Relaxed structures: Ta3Nb4

In Ta3Nb4, every Nb atom was replaced by Ti, V, Cr or Hf. Each began in the structure of Ta3Nb4, and the atoms and the lattice relaxed within its symmetry.

Ta3Nb4 (I4/mmm), relaxed in PBEsol:
{"group": "I4/mmm", "cell": {"a": 3.277, "c": 22.929}, "sites": [["Nb", "4e", 0, 0, 0.2853], ["Nb", "4e", 0, 0, 0.4286], ["Ta", "2a", 0, 0, 0], ["Ta", "4e", 0, 0, 0.1428]]}

Ta3Nb4 (I4/mmm), relaxed in HSE06:
{"group": "I4/mmm", "cell": {"a": 3.299, "c": 23.065}, "sites": [["Nb", "4e", 0, 0, 0.285], ["Nb", "4e", 0, 0, 0.4286], ["Ta", "2a", 0, 0, 0], ["Ta", "4e", 0, 0, 0.1429]]}

Ta3Ti4 (I4/mmm), unstable to distortion according to a learned potential, relaxed in r2SCAN (doubtful: it relaxed to a cell whose proportions differ from the given one's by over 8%):
{"group": "I4/mmm", "cell": {"a": 3.399, "c": 21.159}, "sites": [["Ta", "2a", 0, 0, 0], ["Ta", "4e", 0, 0, 0.1429], ["Ti", "4e", 0, 0, 0.2869], ["Ti", "4e", 0, 0, 0.4281]]}

Ta3Ti4 (I4/mmm), unstable to distortion according to a learned potential, relaxed in HSE06 (doubtful: it relaxed to a cell whose proportions differ from the given one's by over 8%):
{"group": "I4/mmm", "cell": {"a": 3.448, "c": 20.718}, "sites": [["Ta", "2a", 0, 0, 0], ["Ta", "4e", 0, 0, 0.1399], ["Ti", "4e", 0, 0, 0.2892], ["Ti", "4e", 0, 0, 0.429]]}

Ta3V4 (I4/mmm), relaxed in HSE06:
{"group": "I4/mmm", "cell": {"a": 3.12, "c": 22.006}, "sites": [["Ta", "2a", 0, 0, 0], ["Ta", "4e", 0, 0, 0.1447], ["V", "4e", 0, 0, 0.2782], ["V", "4e", 0, 0, 0.4273]]}

Ta3Cr4 (I4/mmm), relaxed in r2SCAN:
{"group": "I4/mmm", "cell": {"a": 3.043, "c": 21.435}, "sites": [["Cr", "4e", 0, 0, 0.2805], ["Cr", "4e", 0, 0, 0.427], ["Ta", "2a", 0, 0, 0], ["Ta", "4e", 0, 0, 0.1441]]}

Ta3Cr4 (I4/mmm), relaxed in HSE06:
{"group": "I4/mmm", "cell": {"a": 3.03, "c": 21.507}, "sites": [["Cr", "4e", 0, 0, 0.2793], ["Cr", "4e", 0, 0, 0.4268], ["Ta", "2a", 0, 0, 0], ["Ta", "4e", 0, 0, 0.1433]]}

Ta3Hf4 (I4/mmm), unstable to distortion according to a learned potential, relaxed in r2SCAN:
{"group": "I4/mmm", "cell": {"a": 3.589, "c": 22.153}, "sites": [["Hf", "4e", 0, 0, 0.2918], ["Hf", "4e", 0, 0, 0.431], ["Ta", "2a", 0, 0, 0], ["Ta", "4e", 0, 0, 0.1366]]}

Ta3Hf4 (I4/mmm), unstable to distortion according to a learned potential, relaxed in HSE06:
{"group": "I4/mmm", "cell": {"a": 3.607, "c": 22.32}, "sites": [["Hf", "4e", 0, 0, 0.2939], ["Hf", "4e", 0, 0, 0.4318], ["Ta", "2a", 0, 0, 0], ["Ta", "4e", 0, 0, 0.1339]]}

Ta3Cr4 (I4/mmm), held on the lattice of Ta3Nb4, spin-polarized, relaxed in PBEsol:
{"group": "I4/mmm", "cell": {"a": 3.277, "c": 22.929}, "sites": [["Cr", "4e", 0, 0, 0.281], ["Cr", "4e", 0, 0, 0.427], ["Ta", "2a", 0, 0, 0], ["Ta", "4e", 0, 0, 0.1437]]}

Ta3Cr4 (I4/mmm), held on the lattice of Ta3Nb4, spin-polarized, relaxed in r2SCAN (doubtful):
{"group": "I4/mmm", "cell": {"a": 3.307, "c": 23.093}, "sites": [["Cr", "4e", 0, 0, 0.2984], ["Cr", "4e", 0, 0, 0.4328], ["Ta", "2a", 0, 0, 0], ["Ta", "4e", 0, 0, 0.1321]]}

Ta3Cr4 (I4/mmm), held on the lattice of Ta3Nb4, spin-polarized, relaxed in HSE06 (doubtful):
{"group": "I4/mmm", "cell": {"a": 3.298, "c": 23.068}, "sites": [["Cr", "4e", 0, 0, 0.2991], ["Cr", "4e", 0, 0, 0.4335], ["Ta", "2a", 0, 0, 0], ["Ta", "4e", 0, 0, 0.1302]]}
